Relaxed structures: GaS on TeO2

In the stack, the two sheets are strained by up to about 3% to share a cell.

The stack (Ga32O48S32Te24), relaxed in r2SCAN+rVV10:
136
Lattice="12.3376 0 0 -5.9523 14.211 0 0 0 25.6772" pbc="T T F"
O 9.01 0.425 7.014
O 6.218 1.09 7.006
O 3.904 2.795 7.019
O 1.115 3.46 7.008
O -1.2 5.162 7.016
O 8.347 5.828 7.006
O 6.032 7.531 7.018
O 3.244 8.196 7.006
O 0.929 9.9 7.017
O -1.863 10.564 7.007
O -4.177 12.268 7.019
O 5.375 12.935 7.004
Te -0.811 3.367 7.549
Te 6.421 5.735 7.549
Te 3.447 12.841 7.545
Te 4.294 1 7.552
Te 7.831 1.963 7.557
Te 2.725 4.331 7.567
Te -2.378 6.699 7.563
Te 1.319 8.106 7.551
Te 4.854 9.069 7.566
Te -3.787 10.473 7.554
Te -0.251 11.438 7.56
Te -5.354 13.805 7.565
O 11.773 1.058 8.635
O 9.68 3.3 8.641
O 6.663 3.421 8.624
O 4.572 5.664 8.648
O 1.564 5.793 8.639
O -0.531 8.033 8.648
O 8.797 8.164 8.634
O 3.692 10.529 8.634
O 1.6 12.773 8.634
O -1.412 12.897 8.634
O 2.446 0.929 8.652
O 6.703 10.402 8.653
O 7.796 1.304 9.337
O 4.786 1.437 9.334
O 2.689 3.673 9.349
O -0.32 3.805 9.332
O -2.41 6.042 9.343
O 6.912 6.171 9.33
O 4.818 8.412 9.348
O 1.812 8.542 9.331
O -0.283 10.782 9.342
O -3.294 10.912 9.336
O -5.39 13.151 9.347
O 3.942 13.28 9.325
Te 11.734 0.401 10.416
Te 2.938 1.365 10.434
Te 6.629 2.763 10.405
Te 10.166 3.737 10.424
Te 1.526 5.136 10.42
Te 5.067 6.099 10.431
Te 8.758 7.504 10.415
Te -0.04 8.476 10.429
Te 3.655 9.874 10.417
Te 7.193 10.842 10.435
Te -1.443 12.24 10.415
Te 2.092 13.216 10.415
O 10.542 1.936 10.947
O 8.237 3.652 10.939
O 2.474 11.417 10.936
O 1.009 1.276 10.976
O 5.45 4.296 10.952
O 3.142 6.001 10.976
O 0.355 6.683 10.966
O -1.969 8.374 10.978
O 7.582 9.046 10.968
O 5.264 10.754 10.973
O 0.168 13.128 10.952
O -2.622 13.776 10.956
S 2.365 0.178 14.081
S 8.537 0.178 14.067
S -0.685 1.952 14.081
S 5.476 1.952 14.064
S 2.422 3.729 14.062
S 8.598 3.731 14.093
S -0.638 5.5 14.068
S 5.536 5.514 14.08
S 2.475 7.291 14.068
S 8.644 7.277 14.08
S -0.576 9.062 14.077
S 5.582 9.053 14.065
S -3.638 10.838 14.061
S 2.531 10.825 14.09
S -0.533 12.603 14.087
S 5.644 12.616 14.062
Ga 3.475 5.501 15.149
Ga -2.635 9.051 15.149
Ga 6.642 10.824 15.148
Ga 0.315 0.168 15.165
Ga 6.481 0.166 15.153
Ga 3.422 1.944 15.159
Ga 9.602 1.942 15.162
Ga 0.37 3.719 15.16
Ga 6.537 3.72 15.156
Ga 9.655 5.494 15.169
Ga 0.426 7.269 15.154
Ga 6.588 7.278 15.164
Ga 3.537 9.044 15.171
Ga 0.479 10.823 15.169
Ga -2.585 12.603 15.163
Ga 3.592 12.599 15.155
Ga 0.311 0.168 17.6
Ga 6.481 0.169 17.596
Ga 3.424 1.947 17.599
Ga 9.592 1.942 17.599
Ga 0.367 3.722 17.599
Ga 6.533 3.721 17.597
Ga 3.475 5.497 17.595
Ga 9.648 5.5 17.602
Ga 0.419 7.273 17.596
Ga 6.59 7.276 17.6
Ga 3.533 9.049 17.603
Ga -2.638 9.051 17.595
Ga 0.474 10.826 17.601
Ga 6.643 10.826 17.595
Ga -2.586 12.603 17.599
Ga 3.587 12.604 17.597
S 2.365 0.179 18.683
S 8.533 0.176 18.684
S -0.692 1.955 18.683
S 5.477 1.954 18.683
S 2.421 3.73 18.685
S 8.587 3.731 18.68
S -0.636 5.506 18.686
S 5.53 5.508 18.68
S 2.472 7.282 18.683
S 8.643 7.285 18.684
S -0.586 9.058 18.682
S 5.588 9.06 18.686
S -3.642 10.835 18.682
S 2.528 10.837 18.683
S -0.531 12.614 18.682
S 5.639 12.61 18.684
